Relaxed surfaces of Cd3MgGeS6 (Cc)

Miller indices refer to the conventional cell with roughly a = 12.4 Å, b = 7.1 Å, c = 12.4 Å, beta = 110.0°. A slab's termination, or an adsorbate's site, needn't be the most stable one. Unless it was free, the lattice is the bulk crystal's, which may come from another functional.

A (11-1) slab (12 Cd, 4 Ge, 4 Mg and 24 S atoms), relaxed in r2SCAN with the first 19 atoms held:
44
Lattice="7.1569 0 0 -0.0389 12.3738 0 0 0 24.3436" pbc="T T F"
S 6.334 4.81 9.852
S 2.764 2.34 10.298
Mg 1.595 4.561 10.509
S 6.157 9.051 10.557
Cd 5.247 2.729 10.828
S 6.382 0.467 11.108
S 2.759 6.669 11.151
Cd 5.317 6.708 11.276
Mg 4.638 11.044 11.383
S 1.18 3.68 12.961
S 3.134 0.354 13.145
Cd 0.678 1.142 13.107
S 4.639 3.611 13.211
S 0.997 9.824 13.287
Cd 1.836 7.38 13.395
S 4.473 9.59 13.433
S 6.421 6.698 13.608
Ge 6.53 4.499 13.874
Ge 2.766 10.781 14.156
S 1.949 0.925 7.087
S 6.308 10.884 7.439
S 4.368 7.912 7.478
S 0.673 7.569 7.712
S 5.2 2.108 7.774
S 2.416 4.624 7.797
Cd 4.116 12.04 7.85
Cd 4.733 5.514 8.035
Ge 3.086 2.55 8.08
Ge 6.203 8.841 8.317
Cd 0.677 12.216 9.063
Cd 2.463 8.473 9.158
S 2.796 10.878 9.822
Cd 4.515 1.762 14.943
Cd 6.271 10.296 15.057
S 6.667 0.445 15.331
S 2.988 6.678 15.647
Cd 2.001 4.333 15.721
Mg 5.502 6.758 15.895
S 6.587 4.446 16.122
S 2.778 10.849 16.413
Mg 1.598 0.6 16.454
Cd 1.587 8.544 16.537
S 3.037 2.411 16.861
S 6.373 8.708 17.037

A (001) slab (6 Cd, 2 Ge, 2 Mg and 12 S atoms), relaxed in r2SCAN with the first 10 atoms held:
22
Lattice="6.9797 0 0 3.4898 6.2484 0 0 0 24.0645" pbc="T T F"
S 1.922 0.131 9.673
S 5.514 2.237 10.254
Cd 4.127 0.198 11.012
S 8.751 4.149 11.016
Cd 4.276 4.491 10.968
S 7.131 0.909 13.049
Cd 7.794 3.383 13.247
S 5.281 4.091 13.317
S 3.781 0.966 13.462
Ge 5.405 6.187 13.944
S 5.075 0.284 7.038
S 6.899 3.031 7.151
Cd 6.574 5.376 7.726
S 3.347 3.59 7.851
Ge 5.003 2.218 7.999
Mg 1.444 2.542 9.021
Mg 5.799 0.328 15.06
S 8.641 4.193 15.529
Cd 3.085 2.208 15.998
S 1.59 0.017 16.182
Cd 6.198 3.953 16.192
S 5.299 1.823 16.952

A (201) slab (18 Cd, 6 Ge, 6 Mg and 36 S atoms), relaxed in r2SCAN with the first 27 atoms held:
66
Lattice="6.9797 0 0 3.4898 15.7956 0 0 0 28.6742" pbc="T T F"
Mg 4.706 14.478 11.724
S 5.209 4.259 11.825
Cd 2.704 4.523 12.047
S 9.004 13.534 12.214
S 1.568 6.751 12.58
Cd 6.165 2.09 12.754
Ge 5.405 9.256 12.983
S 3.641 10.571 13.103
S 1.699 2.513 13.325
S 7.271 10.302 13.423
Cd 6.342 5.802 13.527
Mg 2.273 8.676 14.041
S 5.261 14.252 14.143
Cd 7.766 14.516 14.365
S 4.955 7.732 14.531
S 5.412 0.948 14.897
Cd 4.304 12.083 15.071
Ge 1.574 3.453 15.301
S 3.338 4.768 15.421
S 8.77 12.506 15.643
S 6.688 4.5 15.74
Cd 0.638 -0.001 15.845
Mg 4.706 2.873 16.359
S 8.698 8.449 16.461
Cd 6.194 8.713 16.682
S 2.025 1.929 16.849
S 5.058 10.941 17.215
S 1.775 0.189 7.107
S 5.147 2.707 7.829
Cd 6.524 0.696 8.002
S 3.887 6.165 8.519
S 7.161 6.44 8.465
Cd 6.122 14.193 8.513
S 8.717 14.179 8.565
Cd 3.066 1.714 8.668
Ge 1.995 5.375 8.789
Mg 5.688 4.515 9.361
S 8.633 10.163 9.444
S 1.512 3.53 9.81
Cd 3.9 10.534 10.292
S 5.385 12.585 10.286
Cd 7.795 8.076 10.505
Ge 8.573 14.999 10.613
S 6.835 0.562 10.79
S 3.192 0.258 10.937
S 5.247 8.415 10.944
Cd 7.584 11.59 11.208
Cd 2.712 6.318 17.348
S 7.301 14.844 17.63
Ge 9.024 13.408 17.675
S 5.131 6.805 17.985
S 3.97 14.4 18.058
Cd 2.761 9.957 18.303
Mg 6.052 12.812 18.31
S 5.455 2.675 18.685
Cd 0.908 2.822 19.205
S 8.339 11.963 19.171
Cd 3.867 0.82 19.363
S 1.85 5.192 19.373
Ge 4.942 7.648 20.061
S 6.56 9.093 20.206
Cd 4.029 4.155 20.38
S 2.972 8.582 20.447
Mg 7.866 7.096 20.49
S 2.541 2.039 20.973
S 5.506 5.963 21.403
